Relaxed surfaces of Ga3VO7 (R3m)

Miller indices refer to the conventional cell with roughly a = 8.2 Å, c = 7.0 Å. A slab's termination, or an adsorbate's site, needn't be the most stable one. Unless it was free, the lattice is the bulk crystal's, which may come from another functional.

A (13-41) slab (18 Ga, 42 O and 6 V atoms), relaxed in r2SCAN with the first 29 atoms held:
66
Lattice="6.5681 0 0 0.0719 10.6468 0 0 0 26.4353" pbc="T T F"
O 3.467 1.331 11.015
Ga 0.699 10.638 11.407
O 2.406 3.879 11.453
Ga 0.44 3.411 11.644
O 5.152 3.399 11.65
O 5.474 9.939 11.627
O 5.145 6.929 11.685
V 3.669 2.703 11.935
Ga 2.305 5.699 12.346
O 0.773 1.672 12.357
O 0.512 5.047 12.679
O 1.861 7.42 12.883
Ga 5.589 6.08 13.274
O 0.8 9.968 13.32
O 3.796 5.381 13.495
O 3.546 9.487 13.517
Ga 5.402 9.5 13.512
O 3.467 2.37 13.552
V 2.063 8.791 13.802
Ga 0.627 1.141 14.214
O 5.735 7.76 14.225
O 5.402 0.489 14.547
O 0.183 2.861 14.751
Ga 3.911 1.522 15.142
O 5.69 5.41 15.188
O 2.118 0.823 15.363
O 1.868 4.929 15.385
Ga 3.724 4.942 15.38
O 1.861 8.459 15.42
O 0.179 0.013 7.181
O 1.941 2.011 7.641
O 5.506 2.52 7.823
V 0.393 1.288 8.085
Ga 3.657 1.83 8.246
O 4.134 0.201 8.721
Ga 5.441 4.041 8.908
O 3.613 3.657 8.951
O 5.255 5.862 9.062
O 0.433 0.858 9.741
Ga 2.228 4.528 9.667
O 0.318 7.959 9.742
O 3.968 8.292 9.658
O 0.513 3.886 9.761
V 5.348 7.265 10.048
Ga 2.116 7.988 10.241
Ga 4.048 10.227 10.41
O 2.396 6.181 10.464
O 2.244 9.647 10.946
V 0.405 4.238 15.715
O 3.987 3.205 16.156
Ga 5.668 7.174 16.174
O 3.809 6.53 16.496
O 5.421 8.936 16.616
O 4.023 0.756 17.028
Ga 2.238 7.552 17.029
O 0.622 6.706 17.085
Ga 2.081 0.139 17.201
O 0.376 3.79 17.317
O 0.213 0.547 17.448
V 5.344 10.207 17.691
O 2.589 9.158 17.837
Ga 3.851 2.457 17.938
Ga 0.33 2.241 18.329
O 2.15 1.866 18.386
O 5.259 2.476 19.038
O 5.216 9.774 19.199

A (11-20) slab (9 Ga, 21 O and 3 V atoms), relaxed in r2SCAN with the first 11 atoms held:
33
Lattice="5.2039 0 0 -2.1178 6.2173 0 0 0 25.7882" pbc="T T F"
O -1.63 5.152 11.317
Ga 4.423 0.396 11.377
O 2.193 2.637 11.523
O 3.244 0.149 12.894
O 0.46 0.926 12.894
V 1.256 2.531 12.894
O 0.066 3.693 12.894
Ga -0.546 5.445 12.894
O 2.193 2.637 14.265
Ga 4.423 0.396 14.411
O -1.63 5.152 14.471
O -0.789 2.466 7.306
O 1.745 5.068 7.383
Ga 3.125 3.725 7.676
O 1.604 0.695 8.03
V 0.504 5.631 8.512
Ga 0.472 2.157 8.639
O -0.75 4.43 8.912
O 2.065 3.123 9.066
O 1.178 5.959 10.005
O -0.483 2.021 10.343
Ga 3.441 3.482 10.418
O -0.483 2.021 15.445
Ga 3.441 3.482 15.37
O 1.178 5.959 15.783
O 2.065 3.123 16.722
O -0.75 4.43 16.876
Ga 0.472 2.157 17.15
V 0.504 5.631 17.276
O 1.604 0.695 17.759
Ga 3.125 3.725 18.112
O 1.745 5.068 18.405
O -0.789 2.466 18.482

A (02-21) slab (24 Ga, 56 O and 8 V atoms), relaxed in r2SCAN with the first 40 atoms held:
88
Lattice="6.5681 0 0 3.2122 12.7374 0 0 0 27.0491" pbc="T T F"
Ga 5.941 1.435 11.395
O 6.385 3.237 11.404
Ga 2.844 5.41 11.395
O 4.7 5.399 11.404
Ga 7.547 7.803 11.395
O 7.991 9.605 11.404
Ga 4.45 11.779 11.395
O 6.306 11.768 11.404
O 1.166 0.908 11.905
V 6.183 4.818 11.881
O 2.772 7.277 11.905
V 7.789 11.186 11.881
Ga 2.657 2.07 12.171
Ga 4.263 8.439 12.171
O 4.45 1.467 12.587
O 2.511 3.956 12.587
O 6.056 7.836 12.587
O 4.117 10.325 12.587
O 6.385 4.974 13.525
O 7.991 11.343 13.525
O 2.556 1.991 14.197
O 4.162 8.36 14.197
Ga 4.522 1.6 14.517
O 6.378 1.589 14.526
Ga 2.657 3.993 14.517
O 3.101 5.795 14.526
Ga 6.128 7.969 14.517
O 7.984 7.958 14.526
Ga 4.263 10.362 14.517
O 4.707 12.164 14.526
V 1.293 1.008 15.003
O 4.45 3.467 15.027
V 2.899 7.376 15.003
O 6.056 9.836 15.027
Ga 5.941 4.629 15.293
Ga 7.547 10.998 15.293
O 4.189 0.146 15.709
O 1.166 4.026 15.709
O 5.795 6.515 15.709
O 2.772 10.395 15.709
O 6.262 0.783 7.223
O 1.443 2.908 8.034
O 4.366 3.359 7.958
O 4.668 7.03 8.015
O 3.008 9.208 8.039
O 3.044 0.69 8.087
Ga 6.156 2.421 8.065
O 5.98 9.749 8.133
O 6.322 4.878 8.534
V 2.934 2.322 8.585
Ga 4.532 5.211 8.581
V 4.544 8.641 8.58
Ga 7.851 9.418 8.708
Ga 6.048 11.693 8.702
O 7.87 11.273 8.805
Ga 9.312 12.529 8.76
Ga 7.659 5.891 9.137
O 2.854 5.338 9.406
O 7.503 7.751 9.429
O 4.366 11.713 9.428
O 5.672 1.446 9.589
O 2.919 2.389 10.238
O 4.555 8.618 10.23
O 7.471 5.798 11.039
O 9.068 12.141 11.119
O 1.482 1.136 16.614
O 2.958 7.453 16.658
O 6.957 11.009 17.168
O 5.829 4.532 17.297
O 4.554 1.983 17.602
O 6.537 8.406 17.583
Ga 4.165 0.19 17.691
Ga 1.182 4.017 17.678
O 3.084 4.361 17.707
Ga 6.034 6.544 17.675
Ga 2.969 6.238 18.12
V 4.607 3.53 18.253
O 7.728 5.904 18.268
V 6.502 9.87 18.344
O 9.316 12.456 18.303
Ga 3.052 10.654 18.433
Ga 1.109 0.901 18.454
O 0.706 2.636 18.732
O 2.712 0.131 18.823
O 4.576 6.637 18.754
O 4.774 10.133 18.758
O 8.077 9.941 19.192
O 4.685 3.559 19.825

A (11-23) slab (18 Ga, 42 O and 6 V atoms), relaxed in r2SCAN with the first 33 atoms held:
66
Lattice="5.2039 0 0 1.0589 12.5029 0 0 0 29.082" pbc="T T F"
Ga 1.572 0.192 11.657
O 0.488 1.793 11.765
O 2.184 8.448 11.967
Ga 5.482 10.935 12.412
O 4.303 12.466 12.55
O 3.252 2.699 12.611
V 2.315 4.054 12.849
O 5.692 6.557 12.988
Ga 4.423 1.371 13.166
O 3.252 5.355 13.293
O 1.519 12.273 13.302
Ga 1.572 8.012 13.665
O 5.692 9.613 13.773
O 1.125 3.765 13.975
Ga 4.423 6.252 14.419
O 3.244 7.783 14.557
O 3.252 10.519 14.619
V 2.315 11.874 14.857
O 4.633 1.874 14.996
Ga 4.423 9.191 15.173
O 2.193 0.672 15.3
O 5.663 7.59 15.309
Ga 0.513 3.329 15.672
O 4.633 4.93 15.78
O 1.125 11.585 15.982
Ga 3.364 1.569 16.426
O 2.186 3.1 16.564
O 2.193 5.836 16.626
V 1.256 7.191 16.864
O 4.633 9.694 17.003
Ga 3.364 4.508 17.181
O 4.605 2.907 17.317
O 2.193 8.492 17.308
O 2.989 0.862 7.295
O 5.844 11.724 8.406
V 3.655 0.536 8.684
O 4.442 1.948 9.322
O 2.676 9.393 9.31
Ga 2.032 11.108 9.357
O 3.307 12.489 9.791
O 4.389 7.368 10.529
Ga 5.057 3.079 10.604
O 4.112 4.574 10.661
V 3.373 8.731 10.765
O 1.56 11.267 11.148
O 1.371 4.439 11.398
Ga 5.128 5.877 11.353
O 4.323 9.965 11.364
Ga 5.826 11.071 17.607
O 3.543 0.027 17.873
O 5.211 6.851 17.894
O 0.89 0.85 18.13
Ga 3.404 9.213 18.413
V 0.278 2.281 18.749
O 2.221 10.748 18.677
O 3.407 5.171 19.046
Ga 3.176 12.313 19.062
O 1.606 3.166 19.329
Ga 4.585 6.598 19.618
O 3.871 8.261 19.833
O 4.444 2.042 20.021
Ga 2.041 4.805 20.337
O 0.731 5.956 20.587
O 2.199 0.496 20.711
Ga 2.77 2.163 20.884
O 2.656 3.728 21.674
